Relaxed crystal structures

TlSr2NiO5 (P4/mmm), relaxed in r2SCAN:
{"group": "P4/mmm", "cell": {"a": 3.726, "c": 8.661}, "sites": [["Tl", "1a", 0, 0, 0], ["Sr", "2h", 0.5, 0.5, 0.2918], ["Ni", "1b", 0, 0, 0.5], ["O", "1c", 0.5, 0.5, 0], ["O", "2e", 0, 0.5, 0.5], ["O", "2g", 0, 0, 0.2428]]}

SrLaNiO4 (P4/mmm), relaxed in r2SCAN:
{"group": "P4/mmm", "cell": {"a": 3.824, "c": 12.412}, "sites": [["Ni", "1a", 0, 0, 0], ["Ni", "1d", 0.5, 0.5, 0.5], ["La", "2h", 0.5, 0.5, 0.1446], ["Sr", "2g", 0, 0, 0.365], ["O", "2f", 0, 0.5, 0], ["O", "2e", 0, 0.5, 0.5], ["O", "2g", 0, 0, 0.1589], ["O", "2h", 0.5, 0.5, 0.3257]]}

SrNiO3 (R-3m), relaxed in r2SCAN:
{"group": "R-3m", "cell": {"a": 5.399, "c": 26.969}, "sites": [["Sr", "6c", 0, 0, 0.1216], ["Sr", "6c", 0, 0, 0.2908], ["Ni", "3a", 0, 0, 0], ["Ni", "3b", 0, 0, 0.5], ["Ni", "6c", 0, 0, 0.4099], ["O", "18h", 0.4843, 0.5157, 0.1223], ["O", "18h", 0.5065, 0.4935, 0.2909]]}

Sr2Ni3Te2O12 (C2), relaxed in r2SCAN:
{"group": "C2", "cell": {"a": 5.115, "b": 8.872, "c": 11.9, "beta": 109.03}, "sites": [["Sr", "4c", 0.174, 0, 0.2329], ["Ni", "2a", 0, 0.3334, 0], ["Te", "2a", 0, 0.6665, 0], ["Te", "2b", 0, 0.0004, 0.5], ["Ni", "2b", 0, 0.3322, 0.5], ["Ni", "2b", 0, 0.6685, 0.5], ["O", "4c", 0.4543, 0.9972, 0.0948], ["O", "4c", 0.885, 0.1927, 0.0948], ["O", "4c", 0.8769, 0.8099, 0.0948], ["O", "4c", 0.3892, 0.0004, 0.5939], ["O", "4c", 0.9111, 0.1562, 0.5952], ["O", "4c", 0.9106, 0.8445, 0.595]]}

Sr4Ni3O9 (Imm2), relaxed in r2SCAN:
{"group": "Imm2", "cell": {"a": 5.493, "b": 7.781, "c": 9.429}, "sites": [["Ni", "2a", 0, 0, 0], ["Ni", "4d", 0, 0.3395, -0.0035], ["Sr", "2a", 0, 0, 0.3513], ["Sr", "2b", 0, 0.5, 0.3058], ["Sr", "4d", 0, 0.2522, 0.6633], ["O", "4d", 0, 0.1985, 0.1513], ["O", "8e", 0.2291, 0.1991, 0.921], ["O", "2b", 0, 0.5, 0.8387], ["O", "4c", 0.7323, 0, 0.5747]]}

Sr2Ni3Sb2O12 (P312), relaxed in r2SCAN:
{"group": "P312", "cell": {"a": 5.123, "c": 11.331}, "sites": [["Sr", "2g", 0, 0, 0.2881], ["Ni", "1a", 0, 0, 0], ["Ni", "1c", "1/3", "2/3", 0], ["Ni", "1f", "2/3", "1/3", 0.5], ["Sb", "1d", "1/3", "2/3", 0.5], ["Sb", "1e", "2/3", "1/3", 0], ["O", "6l", 0.3161, 0.0081, 0.911], ["O", "6l", 0.3927, 0.0155, 0.4036]]}

Sr2Bi2Ni3O12 (P312), relaxed in r2SCAN:
{"group": "P312", "cell": {"a": 5.262, "c": 11.268}, "sites": [["Sr", "2g", 0, 0, 0.289], ["Ni", "1a", 0, 0, 0], ["Ni", "1c", "1/3", "2/3", 0], ["Ni", "1f", "2/3", "1/3", 0.5], ["Bi", "1d", "1/3", "2/3", 0.5], ["Bi", "1e", "2/3", "1/3", 0], ["O", "6l", 0.2967, 0.9905, 0.9099], ["O", "6l", 0.3979, 0.0322, 0.4009]]}

Sr2Ni3Sn3O12 (C2), relaxed in r2SCAN:
{"group": "C2", "cell": {"a": 5.26, "b": 9.132, "c": 12.575, "beta": 110.02}, "sites": [["Sr", "4c", -0.0087, 0, 0.2538], ["Ni", "2a", 0, 0.4979, 0], ["Sn", "2a", 0, 0.1656, 0], ["Sn", "2a", 0, 0.8306, 0], ["Ni", "2b", 0, 0.4905, 0.5], ["Ni", "2b", 0, 0.1587, 0.5], ["Sn", "2b", 0, 0.8222, 0.5], ["O", "4c", 0.2308, -0.002, 0.0966], ["O", "4c", 0.2426, 0.3324, 0.0918], ["O", "4c", 0.2427, 0.6635, 0.0917], ["O", "4c", 0.2161, 0.0045, 0.5878], ["O", "4c", 0.2269, 0.3164, 0.586], ["O", "4c", 0.26, 0.656, 0.5837]]}

SrLaNi2O6 (R32), relaxed in r2SCAN:
{"group": "R32", "cell": {"a": 5.411, "c": 13.017}, "sites": [["Sr", "3a", 0, 0, 0], ["La", "3b", 0, 0, 0.5], ["Ni", "6c", 0, 0, 0.2498], ["O", "9d", 0.4626, 0, 0], ["O", "9e", 0.5456, 0, 0.5]]}

Sr2Ni3Sb2O12 (C2/m), relaxed in r2SCAN:
{"group": "C2/m", "cell": {"a": 5.122, "b": 8.819, "c": 11.701, "beta": 105.68}, "sites": [["Sr", "4i", 0.1562, 0, 0.2478], ["Sb", "4g", 0, 0.3329, 0], ["Ni", "2c", 0, 0, 0.5], ["Ni", "4h", 0, 0.3322, 0.5], ["O", "4i", 0.4324, 0, 0.1001], ["O", "8j", 0.876, 0.1849, 0.1001], ["O", "4i", 0.4094, 0, 0.5851], ["O", "8j", 0.8742, 0.1749, 0.5847]]}

Sr2Ni3Sb2O12 (C2/m), relaxed in r2SCAN:
{"group": "I2/m", "cell": {"a": 4.999, "b": 8.95, "c": 11.191, "beta": 90.55}, "sites": [["Sr", "4i", -0.0209, 0, 0.2315], ["Sb", "4h", 0.5, 0.1715, 0], ["Ni", "4g", 0, 0.3426, 0], ["Ni", "2c", 0.5, 0.5, 0], ["O", "4i", 0.3964, 0, 0.106], ["O", "8j", 0.8299, 0.1981, 0.0931], ["O", "4i", 0.8495, 0.5, 0.0863], ["O", "8j", 0.3147, 0.3339, 0.094]]}

Sr2Ni3Sb2O12 (C2/m), relaxed in r2SCAN:
{"group": "I2/m", "cell": {"a": 5.025, "b": 8.966, "c": 11.792, "beta": 108.65}, "sites": [["Sr", "4i", 0.1479, 0, 0.2318], ["Sb", "4h", 0.5, 0.1716, 0], ["Ni", "4g", 0, 0.341, 0], ["Ni", "2c", 0.5, 0.5, 0], ["O", "4i", 0.4757, 0, 0.1065], ["O", "8j", 0.8974, 0.1969, 0.0924], ["O", "4i", 0.9143, 0.5, 0.0858], ["O", "8j", 0.38, 0.3337, 0.0934]]}
